Relaxed crystal structures

(H3O)6Sn2SbCl18·24H2O (P-1), no spin, relaxed in r2SCAN+rVV10:
{"group": "P-1", "cell": {"a": 11.369, "b": 21.132, "c": 16.042, "alpha": 90, "beta": 114.12, "gamma": 128.29}, "sites": [["Sb", "1a", 0, 0, 0], ["Sb", "1g", 0, 0.5, 0.5], ["Sn", "2i", -0.0001, 0.3329, 0.0002], ["Sn", "2i", 0.001, 0.1669, 0.5006], ["O", "2i", 0.1519, 0.0713, 0.363], ["O", "2i", 0.152, 0.4045, 0.3629], ["O", "2i", 0.1501, 0.7373, 0.3612], ["O", "2i", 0.1515, 0.1968, 0.862], ["O", "2i", 0.1507, 0.5299, 0.8631], ["O", "2i", 0.1513, 0.8628, 0.8616], ["O", "2i", 0.1476, 0.0943, 0.7527], ["O", "2i", 0.1478, 0.4282, 0.7542], ["O", "2i", 0.1461, 0.7607, 0.7516], ["O", "2i", 0.1464, 0.17, 0.2531], ["O", "2i", 0.1478, 0.5038, 0.2529], ["O", "2i", 0.1477, 0.8374, 0.2529], ["O", "2i", 0.4424, 0.0095, 0.9005], ["O", "2i", 0.4424, 0.3439, 0.9017], ["O", "2i", 0.4417, 0.677, 0.9025], ["O", "2i", 0.4433, 0.1183, 0.403], ["O", "2i", 0.4418, 0.4513, 0.401], ["O", "2i", 0.4418, 0.7848, 0.4006], ["O", "2i", 0.4423, 0.0054, 0.3454], ["O", "2i", 0.4394, 0.3382, 0.3422], ["O", "2i", 0.441, 0.6721, 0.3424], ["O", "2i", 0.4412, 0.1218, 0.8432], ["O", "2i", 0.4413, 0.4558, 0.8437], ["O", "2i", 0.4398, 0.7885, 0.8432], ["O", "2i", 0.486, 0.0441, 0.1911], ["O", "2i", 0.4851, 0.3769, 0.1879], ["O", "2i", 0.4833, 0.7097, 0.1876], ["O", "2i", 0.4839, 0.1122, 0.6887], ["O", "2i", 0.4857, 0.4463, 0.6894], ["O", "2i", 0.4851, 0.7804, 0.6888], ["H", "2i", 0.0442, 0.186, 0.8193], ["H", "2i", 0.0439, 0.5195, 0.8204], ["H", "2i", 0.0447, 0.8528, 0.8193], ["H", "2i", 0.045, 0.0104, 0.3204], ["H", "2i", 0.0448, 0.3436, 0.3204], ["H", "2i", 0.0434, 0.6764, 0.3186], ["H", "2i", 0.1409, 0.1257, 0.7931], ["H", "2i", 0.1409, 0.4595, 0.7947], ["H", "2i", 0.1397, 0.7921, 0.7922], ["H", "2i", 0.1405, 0.1345, 0.294], ["H", "2i", 0.1409, 0.4682, 0.2937], ["H", "2i", 0.1404, 0.8011, 0.2928], ["H", "2i", 0.1459, 0.0805, 0.42], ["H", "2i", 0.1477, 0.4137, 0.4207], ["H", "2i", 0.1441, 0.7465, 0.4183], ["H", "2i", 0.1467, 0.1845, 0.9196], ["H", "2i", 0.1446, 0.5166, 0.9201], ["H", "2i", 0.1458, 0.8498, 0.9189], ["H", "2i", 0.1698, 0.1235, 0.7069], ["H", "2i", 0.1709, 0.4577, 0.7087], ["H", "2i", 0.1684, 0.7898, 0.7058], ["H", "2i", 0.1697, 0.156, 0.2077], ["H", "2i", 0.1704, 0.4892, 0.2075], ["H", "2i", 0.1698, 0.8234, 0.2068], ["H", "2i", 0.324, 0.2889, 0.8886], ["H", "2i", 0.3235, 0.6221, 0.8898], ["H", "2i", 0.3244, 0.9547, 0.8881], ["H", "2i", 0.325, 0.0944, 0.3901], ["H", "2i", 0.3236, 0.4274, 0.3886], ["H", "2i", 0.3236, 0.7608, 0.388], ["H", "2i", 0.3315, 0.2762, 0.3155], ["H", "2i", 0.3337, 0.61, 0.3159], ["H", "2i", 0.3345, 0.9433, 0.3178], ["H", "2i", 0.3338, 0.1124, 0.8165], ["H", "2i", 0.334, 0.4464, 0.8172], ["H", "2i", 0.3315, 0.7784, 0.8154], ["H", "2i", 0.3727, 0.0263, 0.1504], ["H", "2i", 0.3719, 0.359, 0.1463], ["H", "2i", 0.3704, 0.6921, 0.1463], ["H", "2i", 0.3704, 0.0546, 0.6474], ["H", "2i", 0.3724, 0.3887, 0.6481], ["H", "2i", 0.3725, 0.7224, 0.6478], ["H", "2i", 0.4343, 0.0523, 0.8774], ["H", "2i", 0.4343, 0.3866, 0.878], ["H", "2i", 0.433, 0.7194, 0.8782], ["H", "2i", 0.4351, 0.07, 0.3796], ["H", "2i", 0.4331, 0.4031, 0.377], ["H", "2i", 0.4337, 0.7368, 0.3769], ["H", "2i", 0.4865, 0.0313, 0.2501], ["H", "2i", 0.4841, 0.3638, 0.2465], ["H", "2i", 0.4831, 0.697, 0.2465], ["H", "2i", 0.4839, 0.1249, 0.7477], ["H", "2i", 0.485, 0.4591, 0.748], ["H", "2i", 0.4847, 0.7929, 0.7476], ["H", "2i", 0.4786, 0.3258, 0.8636], ["H", "2i", 0.4771, 0.6588, 0.864], ["H", "2i", 0.4771, 0.9913, 0.8614], ["H", "2i", 0.4782, 0.1596, 0.3639], ["H", "2i", 0.4771, 0.4931, 0.3626], ["H", "2i", 0.4776, 0.8269, 0.3623], ["H", "2i", 0.4675, 0.1568, 0.1021], ["H", "2i", 0.464, 0.4894, 0.1018], ["H", "2i", 0.4644, 0.8235, 0.1022], ["H", "2i", 0.4644, 0.3195, 0.6029], ["H", "2i", 0.4672, 0.6541, 0.6029], ["H", "2i", 0.4637, 0.9868, 0.6003], ["Cl", "2i", 0.1538, 0.2576, 0.667], ["Cl", "2i", 0.1565, 0.5935, 0.6711], ["Cl", "2i", 0.1518, 0.9237, 0.6659], ["Cl", "2i", 0.1556, 0.0107, 0.1711], ["Cl", "2i", 0.1532, 0.3443, 0.1666], ["Cl", "2i", 0.1532, 0.6783, 0.1662], ["Cl", "2i", 0.1649, 0.1217, 0.5595], ["Cl", "2i", 0.1683, 0.4533, 0.5618], ["Cl", "2i", 0.1636, 0.7883, 0.5584], ["Cl", "2i", 0.1693, 0.1589, 0.0615], ["Cl", "2i", 0.1635, 0.4874, 0.0592], ["Cl", "2i", 0.1639, 0.8215, 0.0589], ["Cl", "2i", 0.2326, 0.2875, 0.4771], ["Cl", "2i", 0.2398, 0.6239, 0.4765], ["Cl", "2i", 0.2302, 0.9538, 0.4758], ["Cl", "2i", 0.2388, 0.0349, 0.9766], ["Cl", "2i", 0.2314, 0.3669, 0.9764], ["Cl", "2i", 0.2318, 0.7012, 0.9762]]}

(H3O)8CuSn4Cl23·32H2O (P1), relaxed in r2SCAN+rVV10:
{"group": "P1", "cell": {"a": 11.493, "b": 11.415, "c": 13.335, "alpha": 88.31, "beta": 89.33, "gamma": 77.34}, "sites": [["Cu", "1a", 0.0973, 0.9263, 0.2046], ["Sn", "1a", 0.0161, 0.9848, 0.0351], ["Sn", "1a", 0.5033, 0.4984, -0.0031], ["Sn", "1a", 0.4804, -0.0025, 0.4942], ["Sn", "1a", 0.0001, 0.5065, 0.5011], ["O", "1a", 0.833, 0.9278, 0.3491], ["O", "1a", 0.3642, 0.4133, 0.3627], ["O", "1a", 0.4285, 0.8673, 0.8683], ["O", "1a", 0.9241, 0.3586, 0.8701], ["O", "1a", 0.1316, 0.0783, 0.648], ["O", "1a", 0.6307, 0.5846, 0.637], ["O", "1a", 0.567, 0.136, 0.1214], ["O", "1a", 0.0754, 0.6382, 0.1325], ["O", "1a", 0.63, 0.7697, 0.7603], ["O", "1a", 0.1238, 0.2688, 0.7592], ["O", "1a", 0.2758, 0.6072, 0.2434], ["O", "1a", 0.7456, 0.1412, 0.2484], ["O", "1a", 0.373, 0.2248, 0.238], ["O", "1a", 0.8772, 0.7268, 0.2462], ["O", "1a", 0.7354, 0.3708, 0.7401], ["O", "1a", 0.235, 0.8723, 0.7566], ["O", "1a", 0.4801, 0.069, 0.9017], ["O", "1a", 0.9755, 0.5629, 0.9056], ["O", "1a", 0.5624, 0.472, 0.4064], ["O", "1a", 0.0309, 0.9867, 0.3487], ["O", "1a", 0.5493, 0.9226, 0.079], ["O", "1a", 0.0179, 0.4402, 0.0974], ["O", "1a", 0.4285, 0.5359, 0.5959], ["O", "1a", 0.938, 0.0215, 0.6015], ["O", "1a", 0.7554, 0.3376, 0.3457], ["O", "1a", 0.2464, 0.8331, 0.2791], ["O", "1a", 0.8395, 0.7623, 0.855], ["O", "1a", 0.3427, 0.262, 0.8339], ["O", "1a", 0.2358, 0.6686, 0.6626], ["O", "1a", 0.7408, 0.1603, 0.6529], ["O", "1a", 0.1606, 0.2397, 0.1644], ["O", "1a", 0.6645, 0.73, 0.1647], ["O", "1a", 0.8252, 0.4709, 0.188], ["O", "1a", 0.3447, 0.9768, 0.1483], ["O", "1a", 0.9645, 0.8274, 0.6948], ["O", "1a", 0.47, 0.331, 0.677], ["O", "1a", 0.1704, 0.5263, 0.8148], ["O", "1a", 0.6807, 0.0294, 0.8177], ["O", "1a", 0.0247, 0.2052, 0.3005], ["O", "1a", 0.5229, 0.668, 0.3143], ["H", "1a", 0.3575, 0.8717, 0.8254], ["H", "1a", 0.8561, 0.3636, 0.8246], ["H", "1a", 0.3718, 0.3431, 0.3196], ["H", "1a", 0.8474, 0.8523, 0.311], ["H", "1a", 0.6309, 0.1398, 0.1695], ["H", "1a", 0.1495, 0.6225, 0.1723], ["H", "1a", 0.6281, 0.6514, 0.6835], ["H", "1a", 0.1248, 0.1495, 0.691], ["H", "1a", 0.5572, 0.7955, 0.8009], ["H", "1a", 0.0543, 0.2903, 0.8045], ["H", "1a", 0.2975, 0.5388, 0.2916], ["H", "1a", 0.769, 0.0611, 0.2806], ["H", "1a", 0.4395, 0.2053, 0.1893], ["H", "1a", 0.9472, 0.7062, 0.2018], ["H", "1a", 0.7088, 0.4463, 0.7015], ["H", "1a", 0.2037, 0.9479, 0.7192], ["H", "1a", 0.7889, 0.9142, 0.4096], ["H", "1a", 0.3152, 0.3994, 0.4198], ["H", "1a", 0.4169, 0.818, 0.9268], ["H", "1a", 0.9097, 0.31, 0.9285], ["H", "1a", 0.1794, 0.0933, 0.5904], ["H", "1a", 0.6781, 0.6012, 0.5796], ["H", "1a", 0.5809, 0.1851, 0.0634], ["H", "1a", 0.092, 0.6809, 0.0704], ["H", "1a", 0.631, 0.8368, 0.7142], ["H", "1a", 0.1203, 0.3387, 0.7153], ["H", "1a", 0.3438, 0.6007, 0.1983], ["H", "1a", 0.8043, 0.1468, 0.1953], ["H", "1a", 0.3814, 0.1516, 0.2789], ["H", "1a", 0.8838, 0.6596, 0.2937], ["H", "1a", 0.6701, 0.3673, 0.7864], ["H", "1a", 0.1761, 0.866, 0.8087], ["H", "1a", 0.4509, 0.9919, 0.8915], ["H", "1a", 0.945, 0.4875, 0.8949], ["H", "1a", 0.489, 0.4399, 0.3929], ["H", "1a", 0.9506, 0.9622, 0.3589], ["H", "1a", 0.5744, 0.0005, 0.0918], ["H", "1a", 0.0468, 0.5178, 0.1083], ["H", "1a", 0.5041, 0.5652, 0.6094], ["H", "1a", 0.0117, 0.053, 0.6201], ["H", "1a", 0.7504, 0.2594, 0.3169], ["H", "1a", 0.2623, 0.7433, 0.2754], ["H", "1a", 0.7589, 0.7641, 0.829], ["H", "1a", 0.2609, 0.2588, 0.8134], ["H", "1a", 0.2376, 0.7471, 0.6921], ["H", "1a", 0.7404, 0.2419, 0.6771], ["H", "1a", 0.2444, 0.236, 0.1879], ["H", "1a", 0.746, 0.7292, 0.1888], ["H", "1a", 0.7645, 0.4599, 0.1414], ["H", "1a", 0.2912, 0.9983, 0.0904], ["H", "1a", 0.9542, 0.7609, 0.6548], ["H", "1a", 0.4669, 0.2696, 0.6291], ["H", "1a", 0.2315, 0.5319, 0.8628], ["H", "1a", 0.7489, 0.0306, 0.86], ["H", "1a", 0.0338, 0.2557, 0.3566], ["H", "1a", 0.5125, 0.7348, 0.3591], ["H", "1a", 0.4213, 0.1424, 0.8734], ["H", "1a", 0.916, 0.6397, 0.8839], ["H", "1a", 0.6373, 0.4145, 0.3812], ["H", "1a", 0.0822, 0.95, 0.4031], ["H", "1a", 0.6022, 0.8506, 0.1149], ["H", "1a", 0.078, 0.369, 0.1223], ["H", "1a", 0.3549, 0.5929, 0.6237], ["H", "1a", 0.8619, 0.081, 0.621], ["H", "1a", 0.8132, 0.4221, 0.2475], ["H", "1a", 0.3191, 0.9135, 0.1879], ["H", "1a", 0.9221, 0.8189, 0.7582], ["H", "1a", 0.4221, 0.3137, 0.7351], ["H", "1a", 0.1835, 0.5791, 0.7582], ["H", "1a", 0.6926, 0.0772, 0.7577], ["H", "1a", 0.0866, 0.2144, 0.2407], ["H", "1a", 0.5761, 0.685, 0.2599], ["H", "1a", 0.5626, 0.0591, 0.8664], ["H", "1a", 0.0555, 0.555, 0.8654], ["H", "1a", 0.5516, 0.555, 0.3667], ["H", "1a", 0.0298, 0.1192, 0.3253], ["H", "1a", 0.463, 0.9374, 0.1092], ["H", "1a", 0.9372, 0.446, 0.1381], ["H", "1a", 0.4392, 0.4515, 0.6314], ["H", "1a", 0.943, 0.9397, 0.6426], ["H", "1a", 0.1668, 0.1897, 0.1041], ["H", "1a", 0.6749, 0.6735, 0.1101], ["H", "1a", 0.6828, 0.17, 0.599], ["H", "1a", 0.1798, 0.6856, 0.6072], ["H", "1a", 0.83, 0.8122, 0.9144], ["H", "1a", 0.3325, 0.3157, 0.8904], ["H", "1a", 0.277, 0.8517, 0.3428], ["H", "1a", 0.8107, 0.3214, 0.4018], ["Cl", "1a", 0.426, 0.0485, 0.665], ["Cl", "1a", 0.9306, 0.5534, 0.6696], ["Cl", "1a", 0.5584, 0.4256, 0.1666], ["Cl", "1a", 0.538, 0.9526, 0.3221], ["Cl", "1a", 0.0687, 0.459, 0.3309], ["Cl", "1a", 0.4434, 0.5711, 0.8299], ["Cl", "1a", 0.9502, 0.048, 0.862], ["Cl", "1a", 0.682, 0.895, 0.5499], ["Cl", "1a", 0.1991, 0.4145, 0.5637], ["Cl", "1a", 0.4129, 0.6964, 0.0632], ["Cl", "1a", 0.8992, 0.2059, 0.0749], ["Cl", "1a", 0.2767, 0.1006, 0.4357], ["Cl", "1a", 0.7995, 0.5917, 0.4374], ["Cl", "1a", 0.5966, 0.3013, 0.931], ["Cl", "1a", 0.1156, 0.7842, 0.9452], ["Cl", "1a", 0.5505, 0.1864, 0.4722], ["Cl", "1a", 0.0539, 0.704, 0.4777], ["Cl", "1a", 0.6934, 0.5618, 0.975], ["Cl", "1a", 0.195, 0.0925, 0.9738], ["Cl", "1a", 0.4044, 0.8133, 0.5084], ["Cl", "1a", 0.9489, 0.3059, 0.5182], ["Cl", "1a", 0.3133, 0.4329, 0.0227], ["Cl", "1a", 0.8192, 0.9134, 0.0496]]}

(H3O)8NiSn3(Cl2)Cl22·32H2O (P1), relaxed in r2SCAN+rVV10:
{"group": "P1", "cell": {"a": 11.32, "b": 11.365, "c": 13.704, "alpha": 88.38, "beta": 88.93, "gamma": 77.02}, "sites": [["Ni", "1a", 0.0221, 0.0271, 0.969], ["Sn", "1a", 0.5003, 0.5017, 0.0006], ["Sn", "1a", 0.4933, 0.002, 0.4969], ["Sn", "1a", 0.0047, 0.4927, 0.5017], ["O", "1a", 0.8572, 0.9242, 0.3665], ["O", "1a", 0.3595, 0.4214, 0.3578], ["O", "1a", 0.4282, 0.8672, 0.8652], ["O", "1a", 0.9297, 0.3646, 0.8703], ["O", "1a", 0.1354, 0.0735, 0.6403], ["O", "1a", 0.6378, 0.582, 0.6464], ["O", "1a", 0.5818, 0.1328, 0.1323], ["O", "1a", 0.0668, 0.6339, 0.1314], ["O", "1a", 0.6314, 0.776, 0.7586], ["O", "1a", 0.1298, 0.2653, 0.7557], ["O", "1a", 0.2616, 0.6225, 0.2463], ["O", "1a", 0.766, 0.1367, 0.2528], ["O", "1a", 0.3743, 0.2294, 0.2422], ["O", "1a", 0.8723, 0.7156, 0.2622], ["O", "1a", 0.7386, 0.3701, 0.7494], ["O", "1a", 0.2325, 0.8716, 0.7554], ["O", "1a", 0.4829, 0.0681, 0.9019], ["O", "1a", 0.9793, 0.5667, 0.9046], ["O", "1a", 0.5588, 0.4748, 0.4036], ["O", "1a", 0.0632, 0.9727, 0.3971], ["O", "1a", 0.5343, 0.9295, 0.098], ["O", "1a", 0.0192, 0.4294, 0.0945], ["O", "1a", 0.4357, 0.5322, 0.6021], ["O", "1a", 0.9334, 0.0284, 0.5909], ["O", "1a", 0.7588, 0.3401, 0.3481], ["O", "1a", 0.2533, 0.8363, 0.324], ["O", "1a", 0.8489, 0.7673, 0.8354], ["O", "1a", 0.3425, 0.2624, 0.8402], ["O", "1a", 0.2375, 0.6673, 0.6613], ["O", "1a", 0.7375, 0.1673, 0.6501], ["O", "1a", 0.1611, 0.2364, 0.1551], ["O", "1a", 0.6656, 0.7322, 0.1653], ["O", "1a", 0.8238, 0.4647, 0.1879], ["O", "1a", 0.3262, 0.9701, 0.1708], ["O", "1a", 0.9715, 0.8246, 0.6718], ["O", "1a", 0.4721, 0.3291, 0.6855], ["O", "1a", 0.1755, 0.5309, 0.8141], ["O", "1a", 0.6798, 0.0365, 0.8093], ["O", "1a", 0.0276, 0.1701, 0.306], ["O", "1a", 0.5226, 0.6746, 0.3155], ["H", "1a", 0.3561, 0.8732, 0.8235], ["H", "1a", 0.8606, 0.3666, 0.8267], ["H", "1a", 0.368, 0.3507, 0.3156], ["H", "1a", 0.863, 0.8485, 0.3313], ["H", "1a", 0.6492, 0.134, 0.1772], ["H", "1a", 0.1405, 0.6262, 0.171], ["H", "1a", 0.6334, 0.6518, 0.689], ["H", "1a", 0.1286, 0.1437, 0.6829], ["H", "1a", 0.5573, 0.8, 0.799], ["H", "1a", 0.0584, 0.2884, 0.7989], ["H", "1a", 0.2867, 0.5499, 0.2886], ["H", "1a", 0.7924, 0.0617, 0.2914], ["H", "1a", 0.4474, 0.205, 0.2013], ["H", "1a", 0.9425, 0.6862, 0.2193], ["H", "1a", 0.7104, 0.4463, 0.7126], ["H", "1a", 0.202, 0.9448, 0.7152], ["H", "1a", 0.8069, 0.9178, 0.4242], ["H", "1a", 0.3119, 0.4053, 0.4145], ["H", "1a", 0.4138, 0.82, 0.9227], ["H", "1a", 0.9173, 0.3145, 0.9271], ["H", "1a", 0.1855, 0.088, 0.5849], ["H", "1a", 0.6875, 0.5951, 0.5902], ["H", "1a", 0.5931, 0.1831, 0.0756], ["H", "1a", 0.0773, 0.6834, 0.074], ["H", "1a", 0.6274, 0.8413, 0.7106], ["H", "1a", 0.1267, 0.3348, 0.7123], ["H", "1a", 0.3295, 0.6216, 0.2016], ["H", "1a", 0.8321, 0.1421, 0.2074], ["H", "1a", 0.3749, 0.1612, 0.2868], ["H", "1a", 0.8716, 0.6515, 0.3105], ["H", "1a", 0.6732, 0.3654, 0.7952], ["H", "1a", 0.17, 0.8693, 0.8051], ["H", "1a", 0.4522, 0.9919, 0.8903], ["H", "1a", 0.9491, 0.4894, 0.8939], ["H", "1a", 0.4836, 0.444, 0.3881], ["H", "1a", 0.9842, 0.945, 0.3898], ["H", "1a", 0.5617, 0.0074, 0.1109], ["H", "1a", 0.0472, 0.5067, 0.105], ["H", "1a", 0.5117, 0.5616, 0.6172], ["H", "1a", 0.0098, 0.0561, 0.6086], ["H", "1a", 0.7584, 0.2605, 0.3206], ["H", "1a", 0.2551, 0.7526, 0.3033], ["H", "1a", 0.7628, 0.7779, 0.817], ["H", "1a", 0.2616, 0.2588, 0.8151], ["H", "1a", 0.2364, 0.7466, 0.6908], ["H", "1a", 0.7412, 0.2444, 0.6806], ["H", "1a", 0.2423, 0.2372, 0.1802], ["H", "1a", 0.7446, 0.7246, 0.1981], ["H", "1a", 0.7566, 0.4541, 0.1488], ["H", "1a", 0.272, 0.9758, 0.1156], ["H", "1a", 0.9653, 0.7615, 0.6275], ["H", "1a", 0.4648, 0.2653, 0.6422], ["H", "1a", 0.2421, 0.5379, 0.8554], ["H", "1a", 0.7526, 0.0542, 0.8373], ["H", "1a", 0.0301, 0.2358, 0.349], ["H", "1a", 0.5293, 0.7392, 0.3583], ["H", "1a", 0.4216, 0.1433, 0.8775], ["H", "1a", 0.9212, 0.6411, 0.8786], ["H", "1a", 0.636, 0.4166, 0.3809], ["H", "1a", 0.1354, 0.9119, 0.3698], ["H", "1a", 0.5907, 0.8548, 0.1275], ["H", "1a", 0.0811, 0.3552, 0.1195], ["H", "1a", 0.3595, 0.5908, 0.6265], ["H", "1a", 0.858, 0.0874, 0.6163], ["H", "1a", 0.8153, 0.4208, 0.2494], ["H", "1a", 0.3039, 0.9165, 0.2217], ["H", "1a", 0.9276, 0.8083, 0.7313], ["H", "1a", 0.4246, 0.3162, 0.744], ["H", "1a", 0.1845, 0.5802, 0.7554], ["H", "1a", 0.6779, 0.0775, 0.7452], ["H", "1a", 0.0768, 0.1847, 0.2485], ["H", "1a", 0.5722, 0.6854, 0.2577], ["H", "1a", 0.5641, 0.061, 0.8637], ["H", "1a", 0.0617, 0.5575, 0.8657], ["H", "1a", 0.5503, 0.5573, 0.3663], ["H", "1a", 0.0546, 0.0554, 0.359], ["H", "1a", 0.4481, 0.9395, 0.1304], ["H", "1a", 0.9384, 0.4364, 0.1339], ["H", "1a", 0.444, 0.4486, 0.6377], ["H", "1a", 0.9411, 0.9447, 0.6264], ["H", "1a", 0.174, 0.1849, 0.0978], ["H", "1a", 0.6792, 0.6752, 0.112], ["H", "1a", 0.6821, 0.1868, 0.5954], ["H", "1a", 0.1821, 0.6832, 0.6066], ["H", "1a", 0.8577, 0.832, 0.8768], ["H", "1a", 0.3273, 0.3168, 0.895], ["H", "1a", 0.3129, 0.8284, 0.3756], ["H", "1a", 0.8136, 0.3254, 0.4034], ["Cl", "1a", 0.4325, 0.0542, 0.6639], ["Cl", "1a", 0.9436, 0.5449, 0.6681], ["Cl", "1a", 0.5519, 0.4338, 0.1678], ["Cl", "1a", 1.0045, 0.9183, 0.1728], ["Cl", "1a", 0.5601, 0.9496, 0.3304], ["Cl", "1a", 0.0618, 0.4428, 0.3329], ["Cl", "1a", 0.4472, 0.5691, 0.8348], ["Cl", "1a", 0.9388, 0.0751, 0.8226], ["Cl", "1a", 0.6959, 0.9025, 0.5568], ["Cl", "1a", 0.2087, 0.3985, 0.5577], ["Cl", "1a", 0.4018, 0.7024, 0.0607], ["Cl", "1a", 0.9114, 0.1867, 0.0535], ["Cl", "1a", 0.2917, 0.1002, 0.4369], ["Cl", "1a", 0.7973, 0.5889, 0.4491], ["Cl", "1a", 0.5992, 0.3011, 0.9419], ["Cl", "1a", 0.083, 0.8223, 0.9442], ["Cl", "1a", 0.5585, 0.1936, 0.4725], ["Cl", "1a", 0.0661, 0.6861, 0.4733], ["Cl", "1a", 0.6923, 0.5674, 0.9803], ["Cl", "1a", 0.2058, 0.0719, 0.9746], ["Cl", "1a", 0.4261, 0.8116, 0.5163], ["Cl", "1a", 0.9434, 0.2995, 0.5226], ["Cl", "1a", 0.3079, 0.4364, 0.0226], ["Cl", "1a", 0.852, 0.9076, 0.1069]]}

(H3O)8NiSn3Cl24·32H2O (P-1), relaxed in r2SCAN+rVV10:
{"group": "P-1", "cell": {"a": 11.475, "b": 11.211, "c": 13.726, "alpha": 87.8, "beta": 88.43, "gamma": 74.65}, "sites": [["Ni", "1a", 0, 0, 0], ["Sn", "1e", 0.5, 0.5, 0], ["Sn", "1f", 0.5, 0, 0.5], ["Sn", "1g", 0, 0.5, 0.5], ["O", "2i", 0.8547, 0.9282, 0.3553], ["O", "2i", 0.3611, 0.434, 0.3596], ["O", "2i", 0.4392, 0.8661, 0.8611], ["O", "2i", 0.9101, 0.3312, 0.8654], ["O", "2i", 0.6419, 0.7635, 0.7497], ["O", "2i", 0.1303, 0.2717, 0.757], ["O", "2i", 0.267, 0.6468, 0.2567], ["O", "2i", 0.7498, 0.1326, 0.2488], ["O", "2i", 0.4879, 0.0645, 0.9022], ["O", "2i", 0.9818, 0.5462, 0.8945], ["O", "2i", 0.5609, 0.4795, 0.4019], ["O", "2i", 0.0549, 0.9812, 0.3946], ["O", "2i", 0.7595, 0.33, 0.3506], ["O", "2i", 0.2336, 0.8038, 0.4086], ["O", "2i", 0.8364, 0.7488, 0.8548], ["O", "2i", 0.3381, 0.2634, 0.847], ["O", "2i", 0.8261, 0.4612, 0.1954], ["O", "2i", 0.0639, 0.9336, 0.121], ["O", "2i", 0.9723, 0.819, 0.7029], ["O", "2i", 0.4807, 0.3203, 0.6948], ["H", "2i", 0.3693, 0.8709, 0.8183], ["H", "2i", 0.8389, 0.3486, 0.8211], ["H", "2i", 0.3639, 0.3614, 0.3199], ["H", "2i", 0.8601, 0.8543, 0.3172], ["H", "2i", 0.5669, 0.7952, 0.7878], ["H", "2i", 0.0576, 0.2875, 0.7981], ["H", "2i", 0.2969, 0.566, 0.2914], ["H", "2i", 0.7798, 0.0553, 0.2883], ["H", "2i", 0.8097, 0.9168, 0.4148], ["H", "2i", 0.3131, 0.4241, 0.4176], ["H", "2i", 0.4268, 0.817, 0.9187], ["H", "2i", 0.8782, 0.3273, 0.9314], ["H", "2i", 0.6462, 0.8296, 0.7028], ["H", "2i", 0.1189, 0.3429, 0.712], ["H", "2i", 0.3372, 0.6638, 0.224], ["H", "2i", 0.8132, 0.1327, 0.2001], ["H", "2i", 0.4628, 0.9855, 0.8856], ["H", "2i", 0.9522, 0.474, 0.8791], ["H", "2i", 0.4866, 0.4501, 0.3881], ["H", "2i", 0.9811, 0.9527, 0.3813], ["H", "2i", 0.755, 0.2524, 0.3206], ["H", "2i", 0.2482, 0.7514, 0.3514], ["H", "2i", 0.759, 0.754, 0.8216], ["H", "2i", 0.2597, 0.2649, 0.8179], ["H", "2i", 0.7592, 0.4558, 0.1557], ["H", "2i", 0.1479, 0.9442, 0.1382], ["H", "2i", 0.9653, 0.759, 0.6559], ["H", "2i", 0.4786, 0.2498, 0.6565], ["H", "2i", 0.425, 0.1424, 0.8781], ["H", "2i", 0.9158, 0.6287, 0.8795], ["H", "2i", 0.6387, 0.4159, 0.3816], ["H", "2i", 0.1351, 0.9076, 0.3957], ["H", "2i", 0.819, 0.4129, 0.2556], ["H", "2i", 0.0695, 0.8445, 0.1257], ["H", "2i", 0.9208, 0.8071, 0.7583], ["H", "2i", 0.4296, 0.3138, 0.7521], ["H", "2i", 0.5684, 0.0613, 0.8684], ["H", "2i", 0.061, 0.5458, 0.8539], ["H", "2i", 0.5518, 0.5619, 0.3619], ["H", "2i", 0.056, 0.0563, 0.3501], ["H", "2i", 0.1786, 0.1885, 0.0961], ["H", "2i", 0.6785, 0.6799, 0.0991], ["H", "2i", 0.6922, 0.174, 0.579], ["H", "2i", 0.1871, 0.6921, 0.5939], ["Cl", "2i", 0.4358, 0.0515, 0.6678], ["Cl", "2i", 0.9299, 0.5323, 0.6696], ["Cl", "2i", 0.5535, 0.4338, 0.1675], ["Cl", "2i", 0.2812, 0.9574, 0.2026], ["Cl", "2i", 0.7084, 0.9125, 0.5547], ["Cl", "2i", 0.207, 0.413, 0.5583], ["Cl", "2i", 0.4004, 0.7076, 0.0533], ["Cl", "2i", 0.9162, 0.18, 0.0694], ["Cl", "2i", 0.5383, 0.2021, 0.4732], ["Cl", "2i", 0.0284, 0.7069, 0.491], ["Cl", "2i", 0.6945, 0.5562, 0.9769], ["Cl", "2i", 0.1622, 0.0668, 0.9605]]}
